Relaxed structures: Cmc21 SrBi2Ta2O9(100) on I4/mcm SrS2(112)

3 cells of SrBi2Ta2O9(100) on 2 of SrS2(112), with [010] along [11-1]; the film is strained by +4.3% and +4.1% in the plane and −2.8% along its normal. The learned potential PET-MAD placed the film on the substrate, for up to three pairs of terminations. DFT then relaxed up to 6 Å on each side of the interface, with the rest of the substrate held and the rest of the film rigid, and the same atoms of each slab alone.

The interface (24 Bi, 108 O, 56 S, 40 Sr and 24 Ta atoms), relaxed in r2SCAN+rVV10:
252
Lattice="5.7617 0 0 0 17.2615 0 0 0 57.6" pbc="T T F"
S 4.644 6.473 6.689
S 4.644 15.104 6.689
S 3.701 1.102 7.412
S 3.706 3.219 7.412
S 3.701 9.733 7.412
S 3.706 11.85 7.412
Sr 0.785 4.351 7.506
Sr 0.781 8.599 7.508
Sr 0.785 12.982 7.506
Sr 0.781 17.229 7.508
S 3.04 6.478 8.054
S 3.04 15.109 8.054
S 1.259 2.158 9.585
S 1.259 10.789 9.585
Sr 3.385 0.006 10.269
Sr 3.382 4.313 10.268
S 0.512 5.419 10.292
S 0.517 7.526 10.292
Sr 3.385 8.637 10.269
Sr 3.382 12.944 10.268
S 0.512 14.05 10.292
S 0.517 16.156 10.292
S 5.45 2.159 10.998
S 5.45 10.79 10.998
S 3.808 6.473 12.446
S 3.808 15.104 12.446
Sr 0.14 0 13.143
S 3.021 1.106 13.143
S 3.021 3.209 13.143
Sr 0.14 4.315 13.143
Sr 0.14 8.631 13.143
S 3.021 9.737 13.143
S 3.021 11.84 13.143
Sr 0.14 12.946 13.143
S 2.234 6.473 13.839
S 2.234 15.104 13.839
S 0.576 2.158 15.306
S 0.576 10.788 15.306
Sr 2.67 0 16.002
Sr 2.67 4.315 16.002
S 5.551 5.422 16.002
S 5.551 7.524 16.002
Sr 2.67 8.631 16.002
Sr 2.67 12.946 16.002
S 5.551 14.053 16.002
S 5.551 16.155 16.002
S 4.763 2.158 16.699
S 4.763 10.788 16.699
S 3.106 6.473 18.165
S 3.106 15.104 18.165
Sr 5.199 0 18.861
S 2.319 1.106 18.861
S 2.319 3.209 18.861
Sr 5.199 4.315 18.861
Sr 5.199 8.631 18.861
S 2.319 9.737 18.861
S 2.319 11.84 18.861
Sr 5.199 12.946 18.861
S 1.531 6.473 19.558
S 1.531 15.104 19.558
S 5.63 2.173 21.022
S 5.624 10.776 21.039
Sr 1.937 0.008 21.732
Sr 1.987 4.355 21.721
S 4.862 5.422 21.677
S 4.865 7.526 21.674
Sr 1.99 8.591 21.716
Sr 1.934 12.942 21.748
S 4.832 14.044 21.723
S 4.832 16.157 21.718
S 4.016 2.199 22.38
S 4.012 10.753 22.402
S 2.442 15.108 23.845
S 2.409 6.477 23.855
Sr 4.673 4.308 24.517
Sr 4.672 8.629 24.516
Sr 4.41 0.131 24.558
S 1.492 1.1 24.627
Sr 4.398 12.838 24.602
S 1.695 3.186 24.685
S 1.689 9.757 24.699
S 1.472 11.844 24.701
S 0.829 6.49 25.256
S 0.962 15.066 25.335
O 4.182 2.088 26.526
O 4.09 10.86 26.468
O 3.736 5.042 26.585
O 3.933 7.949 26.686
O 3.71 16.589 26.68
O 3.948 13.664 26.797
Bi 2.718 3.36 27.321
Bi 2.692 9.481 27.298
Bi 2.624 15.043 27.568
Bi 4.485 6.374 27.973
Bi 4.614 0.597 28.058
Bi 4.642 12.094 28.084
O 2.663 0.917 28.887
O 4.465 3.771 28.912
O 2.56 6.607 28.876
O 4.494 9.744 28.937
O 2.64 12.21 28.871
O 4.617 15.482 28.94
O 0.716 13.837 30.65
Ta 2.131 0.735 30.727
O 0.686 2.331 30.658
Ta 4.979 3.593 30.686
O 0.624 5.225 30.682
Ta 2.088 6.466 30.7
O 0.665 8.087 30.659
Ta 4.966 9.35 30.706
O 0.65 10.989 30.702
Ta 2.116 12.211 30.713
Ta 5.017 15.106 30.705
O 0.679 16.739 30.709
O 3.64 13.772 31.019
O 3.628 2.261 31.113
O 3.462 5.164 31.097
O 3.614 8.027 31.05
O 3.48 16.676 31.114
O 3.472 10.916 31.163
Sr 5.017 0.725 32.714
O 1.878 0.979 32.713
Sr 2.105 3.595 32.714
O 5.222 3.845 32.713
Sr 5.017 6.479 32.714
O 1.878 6.733 32.713
Sr 2.105 9.349 32.714
O 5.222 9.598 32.713
Sr 5.017 12.233 32.714
O 1.878 12.487 32.713
Sr 2.105 15.103 32.714
O 5.222 15.352 32.713
O 3.631 2.273 34.392
O 3.47 5.146 34.386
O 3.631 8.027 34.392
O 3.47 10.9 34.386
O 3.631 13.781 34.392
O 3.47 16.654 34.386
Ta 2.116 0.714 34.729
O 0.705 2.36 34.732
Ta 5.002 3.597 34.73
O 0.636 5.236 34.729
Ta 2.116 6.468 34.729
O 0.705 8.114 34.732
Ta 5.002 9.351 34.73
O 0.636 10.99 34.729
Ta 2.116 12.222 34.729
O 0.705 13.868 34.732
Ta 5.002 15.104 34.73
O 0.636 16.744 34.729
O 2.445 0.99 36.552
O 4.669 3.87 36.554
O 2.445 6.743 36.552
O 4.669 9.624 36.554
O 2.445 12.497 36.552
O 4.669 15.378 36.554
Bi 4.838 0.284 37.541
Bi 2.359 3.146 37.526
Bi 4.838 6.037 37.541
Bi 2.359 8.9 37.526
Bi 4.838 11.791 37.541
Bi 2.359 14.654 37.526
O 0.825 2.038 38.688
O 0.574 4.934 38.701
O 0.825 7.792 38.688
O 0.574 10.688 38.701
O 0.825 13.546 38.688
O 0.574 16.442 38.701
O 3.702 2.037 38.777
O 3.463 4.932 38.77
O 3.702 7.791 38.777
O 3.463 10.686 38.77
O 3.702 13.545 38.777
O 3.463 16.44 38.77
Bi 1.958 0.279 39.931
Bi 5.241 3.147 39.941
Bi 1.958 6.033 39.931
Bi 5.241 8.901 39.941
Bi 1.958 11.787 39.931
Bi 5.241 14.655 39.941
O 5.323 0.99 40.908
O 1.789 3.872 40.907
O 5.323 6.744 40.908
O 1.789 9.626 40.907
O 5.323 12.498 40.908
O 1.789 15.38 40.907
Ta 4.996 0.714 42.731
O 3.587 2.362 42.733
Ta 2.122 3.595 42.733
O 3.516 5.236 42.733
Ta 4.996 6.468 42.731
O 3.587 8.116 42.733
Ta 2.122 9.349 42.733
O 3.516 10.99 42.733
Ta 4.996 12.221 42.731
O 3.587 13.869 42.733
Ta 2.122 15.103 42.733
O 3.516 16.744 42.733
O 0.751 2.272 43.07
O 0.589 5.145 43.077
O 0.751 8.026 43.07
O 0.589 10.899 43.077
O 0.751 13.78 43.07
O 0.589 16.652 43.077
Sr 2.136 0.725 44.748
O 4.758 0.979 44.748
Sr 4.985 3.595 44.748
O 2.341 3.845 44.748
Sr 2.136 6.479 44.748
O 4.758 6.733 44.748
Sr 4.985 9.349 44.748
O 2.341 9.598 44.748
Sr 2.136 12.233 44.748
O 4.758 12.487 44.748
Sr 4.985 15.103 44.748
O 2.341 15.352 44.748
O 0.749 2.278 46.347
O 0.596 5.156 46.345
O 0.749 8.032 46.347
O 0.596 10.91 46.345
O 0.749 13.786 46.347
O 0.596 16.664 46.345
Ta 5.005 0.716 46.747
Ta 2.104 3.594 46.749
Ta 5.005 6.47 46.747
Ta 2.104 9.348 46.749
Ta 5.005 12.224 46.747
Ta 2.104 15.101 46.749
O 3.559 2.34 46.792
O 3.546 5.218 46.789
O 3.559 8.094 46.792
O 3.546 10.972 46.789
O 3.559 13.848 46.792
O 3.546 16.726 46.789
O 5.534 0.91 48.549
O 5.534 6.664 48.549
O 5.534 12.418 48.549
O 1.572 3.785 48.55
O 1.572 9.539 48.55
O 1.572 15.293 48.55
Bi 1.542 0.634 49.787
Bi 5.555 3.51 49.781
Bi 1.542 6.388 49.787
Bi 5.555 9.264 49.781
Bi 1.542 12.142 49.787
Bi 5.555 15.018 49.781
O 0.894 2.221 50.914
O 0.431 5.1 50.912
O 0.894 7.975 50.914
O 0.431 10.854 50.912
O 0.894 13.729 50.914
O 0.431 16.608 50.912

The strained slab of Cmc21 SrBi2Ta2O9(100) alone (24 Bi, 108 O, 12 Sr and 24 Ta atoms), relaxed in r2SCAN+rVV10:
168
Lattice="5.7617 0 0 0 17.2615 0 0 0 38.4" pbc="T T F"
O 3.738 2.234 7.02
O 3.341 5.109 7.02
O 3.738 7.987 7.02
O 3.341 10.863 7.02
O 3.738 13.741 7.02
O 3.341 16.617 7.02
Bi 4.421 0.661 8.141
Bi 2.662 3.538 8.146
Bi 4.421 6.415 8.141
Bi 2.662 9.292 8.146
Bi 4.421 12.168 8.141
Bi 2.662 15.046 8.146
O 2.647 0.916 9.384
O 4.439 3.797 9.385
O 2.647 6.67 9.384
O 4.439 9.551 9.385
O 2.647 12.424 9.384
O 4.439 15.305 9.385
O 0.681 2.347 11.138
O 0.645 5.223 11.143
O 0.681 8.1 11.138
O 0.645 10.977 11.143
O 0.681 13.854 11.138
O 0.645 16.731 11.143
Ta 2.113 0.716 11.182
Ta 4.979 3.593 11.181
Ta 2.113 6.47 11.182
Ta 4.979 9.347 11.181
Ta 2.113 12.224 11.182
Ta 4.979 15.101 11.181
O 3.626 2.276 11.583
O 3.463 5.155 11.587
O 3.626 8.03 11.583
O 3.463 10.909 11.587
O 3.626 13.784 11.583
O 3.463 16.663 11.587
Sr 5.007 0.725 13.184
O 1.868 0.979 13.183
Sr 2.095 3.595 13.184
O 5.212 3.845 13.183
Sr 5.007 6.479 13.184
O 1.868 6.733 13.183
Sr 2.095 9.349 13.184
O 5.212 9.598 13.183
Sr 5.007 12.233 13.184
O 1.868 12.487 13.183
Sr 2.095 15.103 13.184
O 5.212 15.352 13.183
O 3.621 2.273 14.862
O 3.461 5.146 14.856
O 3.621 8.027 14.862
O 3.461 10.9 14.856
O 3.621 13.781 14.862
O 3.461 16.654 14.856
Ta 2.106 0.714 15.199
O 0.695 2.36 15.202
Ta 4.992 3.597 15.2
O 0.626 5.236 15.199
Ta 2.106 6.468 15.199
O 0.695 8.114 15.202
Ta 4.992 9.351 15.2
O 0.626 10.99 15.199
Ta 2.106 12.222 15.199
O 0.695 13.868 15.202
Ta 4.992 15.104 15.2
O 0.626 16.744 15.199
O 2.435 0.99 17.021
O 4.659 3.87 17.024
O 2.435 6.743 17.021
O 4.659 9.624 17.024
O 2.435 12.497 17.021
O 4.659 15.378 17.024
Bi 4.827 0.284 18.011
Bi 2.349 3.146 17.997
Bi 4.827 6.037 18.011
Bi 2.349 8.9 17.997
Bi 4.827 11.791 18.011
Bi 2.349 14.654 17.997
O 0.815 2.038 19.158
O 3.692 2.037 19.247
O 0.564 4.934 19.171
O 3.453 4.932 19.24
O 0.815 7.792 19.158
O 3.692 7.791 19.247
O 0.564 10.688 19.171
O 3.453 10.686 19.24
O 0.815 13.546 19.158
O 3.692 13.545 19.247
O 0.564 16.442 19.171
O 3.453 16.44 19.24
Bi 1.948 0.279 20.401
Bi 5.231 3.147 20.411
Bi 1.948 6.033 20.401
Bi 5.231 8.901 20.411
Bi 1.948 11.787 20.401
Bi 5.231 14.655 20.411
O 5.313 0.99 21.378
O 1.779 3.872 21.377
O 5.313 6.744 21.378
O 1.779 9.626 21.377
O 5.313 12.498 21.378
O 1.779 15.38 21.377
Ta 4.986 0.714 23.201
O 3.577 2.362 23.203
Ta 2.112 3.595 23.203
O 3.506 5.236 23.203
Ta 4.986 6.468 23.201
O 3.577 8.116 23.203
Ta 2.112 9.349 23.203
O 3.506 10.99 23.203
Ta 4.986 12.221 23.201
O 3.577 13.869 23.203
Ta 2.112 15.103 23.203
O 3.506 16.744 23.203
O 0.741 2.272 23.54
O 0.579 5.145 23.547
O 0.741 8.026 23.54
O 0.579 10.899 23.547
O 0.741 13.78 23.54
O 0.579 16.652 23.547
Sr 2.126 0.725 25.218
O 4.748 0.979 25.218
Sr 4.975 3.595 25.218
O 2.331 3.845 25.218
Sr 2.126 6.479 25.218
O 4.748 6.733 25.218
Sr 4.975 9.349 25.218
O 2.331 9.598 25.218
Sr 2.126 12.233 25.218
O 4.748 12.487 25.218
Sr 4.975 15.103 25.218
O 2.331 15.352 25.218
O 0.739 2.278 26.817
O 0.586 5.156 26.815
O 0.739 8.032 26.817
O 0.586 10.91 26.815
O 0.739 13.786 26.817
O 0.586 16.664 26.815
Ta 4.995 0.716 27.217
Ta 2.094 3.594 27.219
Ta 4.995 6.47 27.217
Ta 2.094 9.348 27.219
Ta 4.995 12.224 27.217
Ta 2.094 15.101 27.219
O 3.549 2.34 27.262
O 3.536 5.218 27.259
O 3.549 8.094 27.262
O 3.536 10.972 27.259
O 3.549 13.848 27.262
O 3.536 16.726 27.259
O 5.524 0.91 29.019
O 1.562 3.785 29.02
O 5.524 6.664 29.019
O 1.562 9.539 29.02
O 5.524 12.418 29.019
O 1.562 15.293 29.02
Bi 1.532 0.634 30.256
Bi 5.545 3.51 30.251
Bi 1.532 6.388 30.256
Bi 5.545 9.264 30.251
Bi 1.532 12.142 30.256
Bi 5.545 15.018 30.251
O 0.884 2.221 31.384
O 0.421 5.1 31.382
O 0.884 7.975 31.384
O 0.421 10.854 31.382
O 0.884 13.729 31.384
O 0.421 16.608 31.382
